Relaxed surfaces of BaC2S2O6F6 (C2/c)

Miller indices refer to the conventional cell with roughly a = 22.2 Å, b = 4.9 Å, c = 9.7 Å, beta = 105.1°. A slab's termination, or an adsorbate's site, needn't be the most stable one. Unless it was free, the lattice is the bulk crystal's, which may come from another functional.

A (100) slab (2 Ba, 4 C, 12 F, 12 O and 4 S atoms), relaxed in r2SCAN+rVV10:
34
Lattice="4.8733 0 0 0 9.616 0 0 0 24.5164" pbc="T T F"
F 2.671 4.617 7.937
F 2.202 9.425 7.937
F 1.24 3.028 8.297
F 3.633 7.836 8.297
F 4.137 0.27 8.81
C 1.725 4.176 8.757
F 0.736 5.078 8.81
C 3.148 8.984 8.757
O 3.401 2.911 10.337
O 1.473 7.719 10.337
S 2.396 3.939 10.457
S 2.477 8.747 10.457
O 1.987 0.456 10.832
O 2.886 5.264 10.832
O 1.203 3.578 11.227
O 3.671 8.386 11.227
Ba 4.633 1.283 12.258
Ba 0.24 6.091 12.258
O 3.671 3.797 13.29
O 1.203 8.605 13.29
O 1.987 2.111 13.685
O 2.886 6.919 13.685
S 2.477 3.436 14.06
S 2.396 8.244 14.06
O 1.473 4.464 14.18
O 3.401 9.272 14.18
F 4.137 2.297 15.706
F 0.736 7.105 15.706
C 3.148 3.199 15.76
C 1.725 8.007 15.76
F 3.633 4.347 16.219
F 1.24 9.155 16.219
F 2.202 2.758 16.58
F 2.671 7.566 16.58

A (100) slab (4 Ba, 8 C, 24 F, 24 O and 8 S atoms), relaxed in r2SCAN+rVV10 with the first 36 atoms held:
68
Lattice="4.8733 0 0 0 9.616 0 0 0 35.1619" pbc="T T F"
Ba 4.673 1.283 12.258
Ba 0.2 6.091 12.258
O 3.671 3.736 13.385
O 1.202 8.544 13.385
O 1.848 2.213 13.762
O 3.025 7.021 13.762
S 2.429 3.496 14.108
O 1.511 4.602 14.123
S 2.444 8.304 14.108
O 3.362 9.41 14.123
F 3.853 2.326 15.941
C 2.964 3.306 15.858
F 1.021 7.134 15.941
C 1.909 8.114 15.858
F 3.517 4.429 16.279
F 1.356 9.237 16.279
F 1.925 3.016 16.616
F 2.948 7.824 16.616
F 0.512 1.395 18.545
F 4.362 6.203 18.545
F 1.08 4.79 18.883
F 3.793 9.597 18.883
F 3.457 2.084 19.221
F 1.416 6.892 19.221
C 4.346 1.105 19.304
C 0.527 5.913 19.304
O 3.948 4.617 21.039
O 0.925 9.425 21.039
S 0.007 0.915 21.054
S 4.866 5.722 21.054
O 0.589 2.198 21.4
O 4.284 7.006 21.4
O 3.638 0.674 21.777
O 1.235 5.482 21.777
Ba 2.636 3.127 22.904
Ba 2.237 7.935 22.904
F 2.68 4.651 7.965
F 2.193 9.459 7.965
F 1.249 3.053 8.287
F 3.624 7.861 8.287
F 4.138 0.286 8.825
C 1.727 4.196 8.769
F 0.735 5.094 8.825
C 3.147 9.004 8.769
O 3.391 2.916 10.352
O 1.482 7.724 10.352
S 2.379 3.934 10.473
S 2.495 8.742 10.473
O 2.018 0.449 10.875
O 2.856 5.257 10.875
O 1.18 3.558 11.224
O 3.693 8.366 11.224
O 1.257 0.853 23.938
O 3.616 5.661 23.938
O 0.419 3.962 24.287
O 4.454 8.77 24.287
S 0.058 0.476 24.689
S 4.815 5.284 24.689
O 3.918 1.495 24.809
O 0.955 6.303 24.809
F 3.172 4.125 26.337
F 1.701 8.933 26.337
C 0.71 0.215 26.393
C 4.163 5.023 26.393
F 1.187 1.358 26.875
F 3.686 6.166 26.875
F 0.243 4.568 27.197
F 4.63 9.376 27.197

A (100) slab (2 Ba, 4 C, 12 F, 12 O and 4 S atoms), relaxed in r2SCAN+rVV10 with the first 10 atoms held:
34
Lattice="4.7554 0 0 0 9.5324 0 0 0 24.3762" pbc="T T F"
O 4.323 2.892 10.767
O 0.432 7.659 10.767
O 1.21 1.176 11.166
O 3.545 5.943 11.166
Ba 2.107 3.7 12.188
Ba 2.648 8.466 12.188
O 3.545 1.457 13.21
O 1.21 6.223 13.21
O 4.323 4.507 13.609
O 0.432 9.273 13.609
F 4.61 2.332 7.862
F 0.146 7.098 7.862
F 1.247 0.707 8.208
F 3.508 5.473 8.208
C 0.77 1.848 8.692
C 3.985 6.614 8.692
F 1.771 2.73 8.802
F 2.984 7.496 8.802
O 3.793 0.558 10.192
O 0.962 5.325 10.192
S 0.048 1.57 10.366
S 4.707 6.336 10.366
S 4.707 1.063 14.01
S 0.048 5.829 14.01
O 0.962 2.074 14.184
O 3.793 6.841 14.184
F 1.771 4.669 15.575
F 2.984 9.435 15.575
C 3.985 0.785 15.684
C 0.77 5.552 15.684
F 3.508 1.926 16.168
F 1.247 6.692 16.168
F 0.146 0.301 16.514
F 4.61 5.068 16.514

A (100) slab (4 Ba, 8 C, 24 F, 24 O and 8 S atoms), relaxed in r2SCAN+rVV10 with the first 36 atoms held:
68
Lattice="4.7554 0 0 0 9.5324 0 0 0 34.5967" pbc="T T F"
Ba 2.107 3.7 12.188
Ba 2.648 8.466 12.188
O 3.545 1.457 13.21
O 1.21 6.223 13.21
O 4.323 4.507 13.609
O 0.432 9.273 13.609
S 4.7 1.057 14.019
S 0.055 5.824 14.019
O 0.95 2.07 14.217
O 3.806 6.836 14.217
F 1.832 4.66 15.503
F 2.923 9.426 15.503
C 3.957 0.729 15.675
C 0.798 5.495 15.675
F 3.521 1.854 16.226
F 1.234 6.62 16.226
F 0.092 0.156 16.476
F 4.664 4.922 16.476
F 2.469 3.794 18.12
F 2.286 8.56 18.12
F 1.144 2.095 18.37
F 3.612 6.861 18.37
C 1.58 3.221 18.922
C 3.176 7.987 18.922
F 0.546 4.056 19.093
F 4.21 8.822 19.093
O 3.327 1.879 20.38
O 1.428 6.646 20.38
S 2.322 2.892 20.578
S 2.433 7.658 20.578
O 2.81 4.209 20.987
O 1.945 8.975 20.987
O 1.167 2.493 21.386
O 3.588 7.259 21.386
Ba 4.485 0.25 22.409
Ba 0.27 5.016 22.409
F 4.603 2.265 7.834
F 0.152 7.032 7.834
F 1.252 0.659 8.222
F 3.503 5.425 8.222
C 0.766 1.808 8.676
C 3.99 6.574 8.676
F 1.759 2.7 8.768
F 2.996 7.466 8.768
O 3.792 0.541 10.198
O 0.963 5.308 10.198
S 0.04 1.564 10.354
S 4.716 6.33 10.354
O 4.301 2.89 10.721
O 0.454 7.656 10.721
O 1.2 1.195 11.169
O 3.555 5.961 11.169
O 3.578 2.754 23.428
O 1.177 7.521 23.428
O 1.923 1.059 23.876
O 2.832 5.825 23.876
S 2.417 2.385 24.243
S 2.338 7.152 24.243
O 1.414 3.408 24.399
O 3.341 8.174 24.399
F 4.137 1.249 25.829
F 0.619 6.016 25.829
C 3.144 2.141 25.92
C 1.612 6.907 25.92
F 3.63 3.29 26.375
F 1.126 8.056 26.375
F 2.226 1.684 26.763
F 2.53 6.45 26.763
